Relaxed structures from a DFT study of SiHCl3 adsorbed on fluorinated monoclinic ZrO2(-111), with 18.0 F per nm²

They can include metastable forms and reference structures, such as a clean host or a free molecule. Learned potentials proposed many of the starting structures, and made any amorphous part.

A slab (Cl3F48HO48SiZr36), relaxed in r2SCAN+rVV10 with the first 48 atoms held:
137
Lattice="11.9703 0 0 -4.9808 11.1149 0 0 0 32" pbc="T T F"
F 9.416 1.998 5.005
F 3.769 5.708 5.004
F -1.879 9.416 5
F 6.556 1.361 5.582
F 0.907 5.067 5.582
F 7.224 8.771 5.582
F 2.499 2.95 5.812
F 8.819 6.657 5.812
F 3.168 10.36 5.813
F -0.054 2.424 5.918
F 6.268 6.127 5.92
F 0.618 9.832 5.919
F 1.662 0.015 6.116
F 7.983 3.722 6.116
F 2.332 7.427 6.116
F 10.669 0.321 6.457
F 5.018 4.027 6.457
F -0.633 7.733 6.457
Zr 9.733 2.516 6.792
Zr 4.082 6.221 6.792
Zr -1.568 9.925 6.79
O 4.276 0.652 6.855
O -1.375 4.358 6.854
O 4.945 8.062 6.856
Zr 6.382 0.217 7.083
Zr 0.731 3.923 7.081
Zr 7.05 7.628 7.082
Zr 3.832 2.529 7.253
Zr -1.818 6.235 7.253
Zr 4.502 9.94 7.253
F 8.421 0.907 7.529
F 2.77 4.612 7.528
F -2.88 8.319 7.529
Zr 0.495 0.382 7.725
Zr 6.815 4.087 7.724
Zr 1.165 7.793 7.724
F 1.828 2.098 7.913
F 8.149 5.802 7.914
F 2.499 9.507 7.915
O 5.924 2.207 7.965
O 0.273 5.912 7.965
O 6.593 9.617 7.966
O -0.662 2.122 8.224
O 5.658 5.827 8.225
O 0.008 9.533 8.225
O 8.57 3.279 8.473
O 2.92 6.984 8.473
O -2.73 10.69 8.473
O 3.852 2.963 9.204
O -1.799 6.669 9.198
O 4.522 10.377 9.197
O 6.655 0.245 9.514
O 1.009 3.948 9.52
O 7.324 7.65 9.51
O 0.223 0.29 9.839
O 6.543 3.993 9.841
O 0.894 7.697 9.839
Zr 5.556 2.021 10.132
Zr -0.094 5.726 10.127
Zr 6.228 9.429 10.124
O 4.252 0.463 10.317
Zr -0.282 2.363 10.34
O -1.399 4.167 10.31
Zr 6.035 6.067 10.336
O 4.919 7.871 10.303
Zr 0.385 9.773 10.335
Zr 8.608 3.541 10.544
Zr 2.958 7.247 10.542
Zr -2.695 10.949 10.543
O 9.723 1.737 10.566
O 4.069 5.441 10.565
O -1.581 9.147 10.559
Zr 8.422 0.177 10.746
Zr -2.882 7.59 10.747
Zr 2.773 3.879 10.76
O 1.782 1.904 11.037
O 8.099 5.614 11.032
O 2.445 9.319 11.029
O 7.323 1.958 11.37
O 1.671 5.662 11.379
O -3.983 9.368 11.364
O 4.476 2.934 11.704
O -1.175 6.646 11.678
O 5.147 10.338 11.679
O -0.246 2.626 12.405
O 6.067 6.337 12.401
O 0.409 10.019 12.405
O 2.66 0.069 12.658
O 8.98 3.787 12.659
O 3.338 7.503 12.652
O 2.401 3.684 12.912
O -3.252 7.403 12.901
O 3.072 11.097 12.895
F 0.177 0.097 12.967
F 6.496 3.818 12.953
F 0.849 7.508 12.969
Zr 1.51 1.813 13.148
Zr 7.829 5.529 13.14
Zr 2.179 9.229 13.143
F 5.564 1.262 13.347
F -0.115 4.993 13.344
F 6.222 8.687 13.36
Zr -1.162 7.072 13.626
Zr 5.163 10.767 13.625
Zr 4.505 3.363 13.652
Zr 7.614 1.973 13.778
Zr 1.941 5.679 13.77
Zr -3.705 9.387 13.801
O 9.721 1.537 13.986
O 4.046 5.246 13.982
O -1.601 8.953 14.024
Zr -1.408 3.387 14.108
Zr 4.902 7.089 14.101
Zr -0.742 10.793 14.096
F 3.315 1.85 14.41
F -2.36 5.584 14.43
F 3.965 9.28 14.433
F 0.343 2.172 14.761
F 6.653 5.872 14.751
F 1.016 9.594 14.758
F 5.943 2.9 15.024
F 8.441 3.434 14.979
F 2.745 7.148 14.965
F -2.907 10.874 14.976
F 0.167 6.664 15.066
F 6.509 10.349 15.065
F 7.478 0.804 15.277
F 1.7 4.536 15.26
F 8.097 8.227 15.293
F 4.575 0.207 15.884
F -1.075 3.908 15.891
F 5.229 7.594 15.889
Cl 3.853 3.759 17.021
H 5.968 1.845 17.532
Cl 6.984 4.542 17.799
Si 5.536 3.146 18.04
Cl 5.034 3.005 19.997

A slab (Cl3F48HO48SiZr36), relaxed in r2SCAN+rVV10 with the first 48 atoms held:
137
Lattice="11.9703 0 0 -4.9808 11.1149 0 0 0 32" pbc="T T F"
F 9.416 1.998 5.005
F 3.769 5.708 5.004
F -1.879 9.416 5
F 6.556 1.361 5.582
F 0.907 5.067 5.582
F 7.224 8.771 5.582
F 2.499 2.95 5.812
F 8.819 6.657 5.812
F 3.168 10.36 5.813
F -0.054 2.424 5.918
F 6.268 6.127 5.92
F 0.618 9.832 5.919
F 1.662 0.015 6.116
F 7.983 3.722 6.116
F 2.332 7.427 6.116
F 10.669 0.321 6.457
F 5.018 4.027 6.457
F -0.633 7.733 6.457
Zr 9.733 2.516 6.792
Zr 4.082 6.221 6.792
Zr -1.568 9.925 6.79
O 4.276 0.652 6.855
O -1.375 4.358 6.854
O 4.945 8.062 6.856
Zr 6.382 0.217 7.083
Zr 0.731 3.923 7.081
Zr 7.05 7.628 7.082
Zr 3.832 2.529 7.253
Zr -1.818 6.235 7.253
Zr 4.502 9.94 7.253
F 8.421 0.907 7.529
F 2.77 4.612 7.528
F -2.88 8.319 7.529
Zr 0.495 0.382 7.725
Zr 6.815 4.087 7.724
Zr 1.165 7.793 7.724
F 1.828 2.098 7.913
F 8.149 5.802 7.914
F 2.499 9.507 7.915
O 5.924 2.207 7.965
O 0.273 5.912 7.965
O 6.593 9.617 7.966
O -0.662 2.122 8.224
O 5.658 5.827 8.225
O 0.008 9.533 8.225
O 8.57 3.279 8.473
O 2.92 6.984 8.473
O -2.73 10.69 8.473
O 3.852 2.963 9.201
O -1.799 6.669 9.199
O 4.522 10.376 9.198
O 6.655 0.243 9.512
O 1.008 3.948 9.518
O 7.324 7.651 9.513
O 0.223 0.288 9.839
O 6.543 3.994 9.84
O 0.894 7.697 9.839
Zr 5.558 2.019 10.127
Zr -0.095 5.726 10.127
Zr 6.227 9.43 10.126
O 4.252 0.461 10.315
Zr -0.283 2.362 10.338
O -1.398 4.167 10.311
Zr 6.035 6.067 10.338
O 4.919 7.872 10.307
Zr 0.384 9.772 10.335
Zr 8.607 3.542 10.545
Zr 2.958 7.247 10.542
Zr -2.695 10.95 10.544
O 9.722 1.737 10.566
O 4.07 5.441 10.566
O -1.582 9.146 10.56
Zr 8.421 0.179 10.747
Zr 2.771 3.879 10.753
Zr -2.882 7.588 10.75
O 1.779 1.903 11.035
O 8.099 5.613 11.035
O 2.445 9.32 11.029
O 7.322 1.959 11.367
O 1.671 5.663 11.377
O -3.983 9.368 11.368
O 4.478 2.93 11.691
O -1.173 6.645 11.682
O 5.144 10.341 11.682
O -0.251 2.622 12.404
O 6.071 6.339 12.405
O 0.406 10.017 12.405
O 2.663 0.076 12.661
O 8.986 3.793 12.659
O 3.333 7.504 12.656
O 2.399 3.681 12.896
O -3.25 7.401 12.904
O 3.068 11.101 12.897
F 0.176 0.095 12.968
F 6.498 3.814 12.953
F 0.85 7.507 12.974
Zr 1.51 1.813 13.149
Zr 7.829 5.526 13.146
Zr 2.177 9.233 13.14
F 5.555 1.26 13.344
F -0.108 4.987 13.344
F 6.218 8.689 13.36
Zr 4.502 3.36 13.633
Zr -1.157 7.07 13.629
Zr 5.159 10.771 13.627
Zr 7.598 1.972 13.798
Zr 1.947 5.674 13.768
Zr -3.707 9.385 13.799
O 9.705 1.539 14.001
O 4.05 5.245 13.957
O -1.603 8.95 14.028
Zr -1.412 3.384 14.102
Zr 4.902 7.089 14.101
Zr -0.745 10.792 14.103
F 3.307 1.869 14.427
F -2.356 5.585 14.433
F 3.962 9.282 14.433
F 0.326 2.158 14.753
F 6.648 5.863 14.758
F 1.015 9.589 14.758
F 5.902 2.903 15.03
F 8.417 3.45 14.978
F 2.758 7.128 14.976
F -2.912 10.873 14.976
F 0.181 6.644 15.066
F 6.503 10.353 15.068
F 1.744 4.498 15.245
F 7.456 0.799 15.285
F 8.089 8.227 15.292
F 4.563 0.196 15.889
F -1.072 3.907 15.885
F 5.24 7.607 15.884
Cl 4.283 4.365 17.172
Cl 1.838 2.16 17.594
Si 2.648 3.875 18.306
Cl 1.305 5.386 18.268
H 3.113 3.663 19.679

A slab (Cl3F48HO48SiZr36), relaxed in r2SCAN+rVV10 with the first 48 atoms held:
137
Lattice="11.9703 0 0 -4.9808 11.1149 0 0 0 32" pbc="T T F"
F 9.416 1.998 5.005
F 3.769 5.708 5.004
F -1.879 9.416 5
F 6.556 1.361 5.582
F 0.907 5.067 5.582
F 7.224 8.771 5.582
F 2.499 2.95 5.812
F 8.819 6.657 5.812
F 3.168 10.36 5.813
F -0.054 2.424 5.918
F 6.268 6.127 5.92
F 0.618 9.832 5.919
F 1.662 0.015 6.116
F 7.983 3.722 6.116
F 2.332 7.427 6.116
F 10.669 0.321 6.457
F 5.018 4.027 6.457
F -0.633 7.733 6.457
Zr 9.733 2.516 6.792
Zr 4.082 6.221 6.792
Zr -1.568 9.925 6.79
O 4.276 0.652 6.855
O -1.375 4.358 6.854
O 4.945 8.062 6.856
Zr 6.382 0.217 7.083
Zr 0.731 3.923 7.081
Zr 7.05 7.628 7.082
Zr 3.832 2.529 7.253
Zr -1.818 6.235 7.253
Zr 4.502 9.94 7.253
F 8.421 0.907 7.529
F 2.77 4.612 7.528
F -2.88 8.319 7.529
Zr 0.495 0.382 7.725
Zr 6.815 4.087 7.724
Zr 1.165 7.793 7.724
F 1.828 2.098 7.913
F 8.149 5.802 7.914
F 2.499 9.507 7.915
O 5.924 2.207 7.965
O 0.273 5.912 7.965
O 6.593 9.617 7.966
O -0.662 2.122 8.224
O 5.658 5.827 8.225
O 0.008 9.533 8.225
O 8.57 3.279 8.473
O 2.92 6.984 8.473
O -2.73 10.69 8.473
O 3.851 2.963 9.199
O -1.798 6.671 9.198
O 4.522 10.373 9.202
O 6.659 0.243 9.519
O 1.004 3.946 9.512
O 7.324 7.653 9.512
O 0.223 0.289 9.84
O 6.544 3.991 9.84
O 0.893 7.698 9.839
Zr 5.556 2.021 10.127
Zr -0.093 5.725 10.125
Zr 6.228 9.429 10.129
O 4.252 0.462 10.31
Zr -0.284 2.362 10.338
O -1.401 4.167 10.307
Zr 6.035 6.067 10.335
O 4.921 7.871 10.314
Zr 0.387 9.772 10.339
Zr 8.609 3.542 10.542
Zr 2.955 7.244 10.544
Zr -2.694 10.951 10.545
O 9.72 1.736 10.566
O 4.069 5.441 10.56
O -1.578 9.147 10.566
Zr 2.769 3.883 10.75
Zr -2.88 7.589 10.747
Zr 8.423 0.173 10.755
O 1.779 1.908 11.034
O 8.097 5.615 11.029
O 2.45 9.313 11.036
O 7.322 1.957 11.379
O 1.668 5.662 11.368
O -3.978 9.369 11.367
O 4.478 2.94 11.681
O -1.175 6.636 11.681
O 5.147 10.34 11.694
O -0.248 2.634 12.403
O 6.058 6.312 12.404
O 0.42 10.034 12.404
O 2.667 0.088 12.659
O 8.981 3.795 12.657
O 3.332 7.485 12.659
O 2.4 3.696 12.903
O -3.251 7.396 12.896
O 3.068 11.092 12.902
F 0.18 0.108 12.954
F 6.501 3.801 12.974
F 0.845 7.506 12.968
Zr 1.51 1.821 13.145
Zr 7.827 5.528 13.14
Zr 2.18 9.223 13.149
F 5.543 1.283 13.347
F 6.228 8.669 13.343
F -0.101 4.984 13.359
Zr 4.493 3.365 13.63
Zr -1.16 7.065 13.627
Zr 5.174 10.769 13.637
Zr 7.6 1.972 13.761
Zr 1.944 5.68 13.799
Zr -3.7 9.38 13.799
O 9.701 1.54 13.954
O 4.048 5.245 14.025
O -1.592 8.948 13.999
Zr -1.416 3.383 14.101
Zr 4.906 7.087 14.102
Zr -0.741 10.794 14.102
F 3.294 1.879 14.434
F -2.358 5.575 14.431
F 3.98 9.275 14.423
F 0.328 2.156 14.757
F 6.665 5.882 14.757
F 0.998 9.572 14.753
F 8.41 3.421 14.978
F 2.739 7.167 14.975
F 6.578 10.31 15.03
F -2.876 10.856 14.98
F 5.829 2.945 15.068
F 0.184 6.646 15.067
F 7.39 0.808 15.255
F 1.77 4.52 15.29
F 8.131 8.205 15.284
F 4.587 0.209 15.884
F -1.078 3.901 15.884
F 5.237 7.604 15.887
Cl 9.906 0.643 17.164
Cl 2.632 9.396 17.535
H 7.145 1.115 17.899
Si 8.187 0.122 18.157
Cl 8.611 0.068 20.139

A slab (Cl3F48HO48SiZr36), relaxed in r2SCAN+rVV10 with the first 48 atoms held:
137
Lattice="11.9703 0 0 -4.9808 11.1149 0 0 0 32" pbc="T T F"
F 9.416 1.998 5.005
F 3.769 5.708 5.004
F -1.879 9.416 5
F 6.556 1.361 5.582
F 0.907 5.067 5.582
F 7.224 8.771 5.582
F 2.499 2.95 5.812
F 8.819 6.657 5.812
F 3.168 10.36 5.813
F -0.054 2.424 5.918
F 6.268 6.127 5.92
F 0.618 9.832 5.919
F 1.662 0.015 6.116
F 7.983 3.722 6.116
F 2.332 7.427 6.116
F 10.669 0.321 6.457
F 5.018 4.027 6.457
F -0.633 7.733 6.457
Zr 9.733 2.516 6.792
Zr 4.082 6.221 6.792
Zr -1.568 9.925 6.79
O 4.276 0.652 6.855
O -1.375 4.358 6.854
O 4.945 8.062 6.856
Zr 6.382 0.217 7.083
Zr 0.731 3.923 7.081
Zr 7.05 7.628 7.082
Zr 3.832 2.529 7.253
Zr -1.818 6.235 7.253
Zr 4.502 9.94 7.253
F 8.421 0.907 7.529
F 2.77 4.612 7.528
F -2.88 8.319 7.529
Zr 0.495 0.382 7.725
Zr 6.815 4.087 7.724
Zr 1.165 7.793 7.724
F 1.828 2.098 7.913
F 8.149 5.802 7.914
F 2.499 9.507 7.915
O 5.924 2.207 7.965
O 0.273 5.912 7.965
O 6.593 9.617 7.966
O -0.662 2.122 8.224
O 5.658 5.827 8.225
O 0.008 9.533 8.225
O 8.57 3.279 8.473
O 2.92 6.984 8.473
O -2.73 10.69 8.473
O 3.852 2.966 9.197
O -1.799 6.669 9.202
O 4.521 10.374 9.199
O 6.656 0.241 9.512
O 1.004 3.949 9.512
O 7.328 7.652 9.518
O 0.224 0.287 9.84
O 6.543 3.994 9.839
O 0.893 7.698 9.84
Zr 5.558 2.019 10.125
Zr -0.093 5.725 10.128
Zr 6.226 9.43 10.128
O 4.25 0.462 10.304
Zr -0.285 2.362 10.335
O -1.398 4.167 10.313
Zr 6.037 6.067 10.34
O 4.922 7.871 10.313
Zr 0.385 9.772 10.336
Zr 8.606 3.541 10.544
Zr 2.957 7.245 10.545
Zr -2.692 10.951 10.542
O 9.72 1.737 10.56
O 4.072 5.442 10.566
O -1.581 9.145 10.565
Zr 8.42 0.18 10.749
Zr 2.771 3.883 10.747
Zr -2.88 7.584 10.756
O 1.776 1.91 11.028
O 8.1 5.609 11.037
O 2.45 9.318 11.032
O 7.319 1.959 11.368
O 1.671 5.663 11.368
O -3.979 9.367 11.377
O 4.477 2.931 11.681
O -1.174 6.636 11.695
O 5.146 10.348 11.682
O -0.261 2.608 12.404
O 6.069 6.324 12.408
O 0.418 10.043 12.399
O 2.665 0.094 12.655
O 8.986 3.784 12.659
O 3.334 7.494 12.66
O 2.401 3.69 12.895
O -3.253 7.387 12.906
O 3.069 11.106 12.903
F 0.181 0.096 12.974
F 6.498 3.8 12.972
F 0.848 7.518 12.955
Zr 1.509 1.821 13.141
Zr 2.179 9.232 13.139
Zr 7.83 5.518 13.152
F -0.094 4.966 13.347
F 5.55 1.276 13.359
F 6.212 8.691 13.351
Zr 4.491 3.359 13.626
Zr -1.147 7.066 13.638
Zr 5.161 10.775 13.629
Zr 7.593 1.973 13.802
Zr 1.951 5.675 13.794
Zr -3.706 9.379 13.776
O 9.697 1.54 14.024
O 4.06 5.241 14.001
O -1.602 8.951 13.963
Zr -1.414 3.381 14.099
Zr 4.907 7.088 14.106
Zr -0.748 10.793 14.101
F 3.293 1.872 14.433
F -2.341 5.574 14.432
F 3.96 9.289 14.433
F 0.997 9.578 14.745
F 0.345 2.177 14.757
F 6.661 5.878 14.764
F 8.387 3.465 14.972
F 0.258 6.609 15.033
F 2.772 7.145 14.98
F -2.893 10.841 14.974
F 5.834 2.936 15.068
F 6.496 10.356 15.068
F 7.423 0.813 15.295
F 1.809 4.495 15.278
F 8.066 8.228 15.271
F 4.567 0.193 15.887
F -1.091 3.89 15.889
F 5.24 7.614 15.889
Cl -1.563 8.01 17.158
Cl 1.616 8.818 17.76
Cl 0.588 5.686 18.174
Si 0.077 7.634 18.334
H -0.299 7.949 19.715
